Relaxed structures: F-43m AlP(110) on P-3m1 Cs2PtC2(10-10)

4 cells of AlP(110) on 3 of Cs2PtC2(10-10), with [001] along [1-210]; the film is strained by +3.2% and +0.9% in the plane and −1.2% along its normal. The learned potential PET-MAD placed the film on the substrate, for up to three pairs of terminations. DFT then relaxed up to 6 Å on each side of the interface, with the rest of the substrate held and the rest of the film rigid, and the same atoms of each slab alone.

The interface (40 Al, 30 C, 30 Cs, 40 P and 15 Pt atoms), relaxed in r2SCAN+rVV10:
155
Lattice="0 5.6382 0 -15.5961 0 0 0 0 56" pbc="T T F"
Cs -11.988 2.84 6.523
Cs -6.789 2.84 6.523
Cs -1.591 2.84 6.523
Pt -15.306 0.009 8.085
C -13.341 0.009 8.095
C -12.074 0.014 8.116
Pt -10.108 0.009 8.085
C -8.142 0.009 8.095
C -6.875 0.014 8.116
Pt -4.909 0.009 8.085
C -2.943 0.009 8.095
C -1.677 0.014 8.116
Cs -14.164 2.823 9.769
Cs -8.965 2.823 9.769
Cs -3.767 2.823 9.769
Cs -11.837 0 11.338
Cs -6.638 0 11.338
Cs -1.439 0 11.338
C -13.631 2.819 12.966
C -12.362 2.819 12.966
Pt -10.397 2.819 12.966
C -8.433 2.819 12.966
C -7.164 2.819 12.966
Pt -5.199 2.819 12.966
C -3.234 2.819 12.966
C -1.965 2.819 12.966
Pt 0 2.819 12.966
Cs -14.157 0 14.593
Cs -8.958 0 14.593
Cs -3.76 0 14.593
Cs -11.837 2.819 16.221
Cs -6.638 2.819 16.221
Cs -1.439 2.819 16.221
C -13.631 0 17.849
C -12.362 0 17.849
Pt -10.397 0 17.849
C -8.433 0 17.849
C -7.164 0 17.849
Pt -5.199 0 17.849
C -3.234 0 17.849
C -1.965 0 17.849
Pt 0 0 17.849
Cs -14.157 2.819 19.476
Cs -8.958 2.819 19.476
Cs -3.76 2.819 19.476
Cs -11.837 0 21.104
Cs -6.638 0 21.104
Cs -1.439 0 21.104
C -13.631 2.819 22.731
C -12.362 2.819 22.731
Pt -10.397 2.819 22.731
C -8.433 2.819 22.731
C -7.164 2.819 22.731
Pt -5.199 2.819 22.731
C -3.234 2.819 22.731
C -1.965 2.819 22.731
Pt 0 2.819 22.731
Cs -14.156 0 24.366
Cs -8.951 5.63 24.363
Cs -3.758 5.628 24.361
Cs -11.859 2.83 26.01
Cs -6.665 2.778 26.031
Cs -1.421 2.793 26.011
C -13.657 0.024 27.619
C -12.386 0.023 27.63
Pt -10.423 0.011 27.606
C -8.458 5.627 27.611
C -7.187 5.6 27.629
Pt -5.224 5.568 27.599
C -3.259 5.561 27.592
C -1.988 5.59 27.617
Pt -0.023 5.632 27.614
Cs -3.614 2.711 29.377
Cs -9.018 2.855 29.445
Cs -13.989 2.9 29.481
P -11.69 5.043 31.976
P -15.59 5.073 31.998
P -7.79 5.091 32.016
P -3.892 5.116 32.029
Al -13.629 0.446 32.721
Al -9.758 0.462 32.715
Al -5.851 0.518 32.694
Al -1.926 0.5 32.704
Al -15.583 3.777 33.996
Al -11.692 3.768 33.991
Al -7.796 3.782 34
Al -3.891 3.791 34.004
P -13.638 2.362 34.062
P -9.744 2.368 34.065
P -5.843 2.39 34.078
P -1.94 2.386 34.073
Al -13.638 0.923 35.994
Al -9.742 0.924 35.994
Al -5.843 0.928 35.994
Al -1.941 0.928 35.993
P -15.588 5.165 35.958
P -11.69 5.161 35.953
P -7.793 5.166 35.961
P -3.892 5.171 35.964
P -13.64 2.365 37.882
P -9.741 2.365 37.882
P -5.842 2.365 37.882
P -1.943 2.365 37.882
Al -15.589 3.76 37.882
Al -11.69 3.76 37.882
Al -7.791 3.76 37.882
Al -3.892 3.76 37.882
Al -13.64 0.941 39.791
Al -9.741 0.941 39.791
Al -5.842 0.941 39.791
Al -1.943 0.941 39.791
P -15.589 5.185 39.791
P -11.691 5.185 39.791
P -7.791 5.185 39.791
P -3.892 5.185 39.791
P -13.64 2.365 41.7
P -9.741 2.365 41.7
P -5.842 2.365 41.7
P -1.943 2.365 41.7
Al -15.589 3.76 41.7
Al -11.69 3.76 41.7
Al -7.791 3.76 41.7
Al -3.892 3.76 41.7
Al -13.64 0.941 43.609
Al -9.741 0.941 43.609
Al -5.842 0.941 43.609
Al -1.943 0.941 43.609
P -15.589 5.185 43.609
P -11.691 5.185 43.609
P -7.791 5.185 43.609
P -3.892 5.185 43.609
P -13.639 2.341 45.528
P -9.74 2.341 45.528
P -5.841 2.341 45.528
P -1.942 2.341 45.528
Al -15.587 3.747 45.496
Al -11.688 3.747 45.496
Al -7.789 3.747 45.496
Al -3.89 3.747 45.496
P -15.591 5.186 47.419
P -11.692 5.186 47.419
P -7.793 5.186 47.419
P -3.894 5.186 47.419
Al -13.64 0.94 47.496
Al -9.741 0.94 47.496
Al -5.842 0.94 47.496
Al -1.943 0.94 47.496
Al -15.592 3.354 48.874
Al -11.693 3.354 48.874
Al -7.794 3.354 48.874
Al -3.895 3.354 48.874
P -13.643 2.247 49.466
P -9.744 2.247 49.466
P -5.845 2.247 49.466
P -1.946 2.247 49.466

The strained slab of F-43m AlP(110) alone (40 Al and 40 P atoms), relaxed in r2SCAN+rVV10:
80
Lattice="0 5.6382 0 -15.5961 0 0 0 0 30.72" pbc="T T F"
P -11.696 5.07 6.638
P -7.797 5.07 6.639
P -3.898 5.07 6.64
P 0.001 5.071 6.638
Al -13.644 0.538 7.232
Al -9.746 0.539 7.233
Al -5.846 0.539 7.234
Al -1.948 0.539 7.235
Al -15.589 3.764 8.612
Al -11.691 3.765 8.612
Al -7.792 3.763 8.611
Al -3.893 3.762 8.612
P -13.642 2.372 8.688
P -9.744 2.373 8.688
P -5.844 2.372 8.689
P -1.944 2.374 8.689
Al -13.639 0.932 10.612
Al -9.74 0.934 10.612
Al -5.841 0.933 10.612
Al -1.942 0.933 10.611
P -15.589 5.165 10.577
P -11.691 5.166 10.578
P -7.792 5.166 10.578
P -3.893 5.166 10.578
P -13.641 2.369 12.498
P -9.742 2.369 12.498
P -5.843 2.369 12.498
P -1.944 2.369 12.498
Al -15.591 3.764 12.498
Al -11.692 3.764 12.498
Al -7.793 3.764 12.498
Al -3.894 3.764 12.498
Al -13.641 0.945 14.407
Al -9.742 0.945 14.407
Al -5.843 0.945 14.407
Al -1.944 0.945 14.407
P -15.591 5.188 14.407
P -11.692 5.188 14.407
P -7.793 5.188 14.407
P -3.894 5.188 14.407
P -13.641 2.369 16.316
P -9.742 2.369 16.316
P -5.843 2.369 16.316
P -1.944 2.369 16.316
Al -15.591 3.764 16.316
Al -11.692 3.764 16.316
Al -7.793 3.764 16.316
Al -3.894 3.764 16.316
Al -13.641 0.945 18.225
Al -9.742 0.945 18.225
Al -5.843 0.945 18.225
Al -1.944 0.945 18.225
P -15.591 5.188 18.225
P -11.692 5.188 18.225
P -7.793 5.188 18.225
P -3.894 5.188 18.225
P -13.64 2.344 20.144
P -9.742 2.344 20.144
P -5.843 2.344 20.144
P -1.943 2.344 20.144
Al -15.588 3.751 20.112
Al -11.69 3.751 20.112
Al -7.79 3.751 20.112
Al -3.891 3.751 20.112
P -15.592 5.19 22.035
P -11.693 5.19 22.035
P -7.794 5.19 22.035
P -3.895 5.19 22.035
Al -13.641 0.944 22.111
Al -9.742 0.944 22.111
Al -5.843 0.944 22.111
Al -1.944 0.944 22.111
Al -15.594 3.358 23.49
Al -11.695 3.358 23.49
Al -7.796 3.358 23.49
Al -3.897 3.358 23.49
P -13.644 2.251 24.082
P -9.745 2.251 24.082
P -5.846 2.251 24.082
P -1.947 2.251 24.082
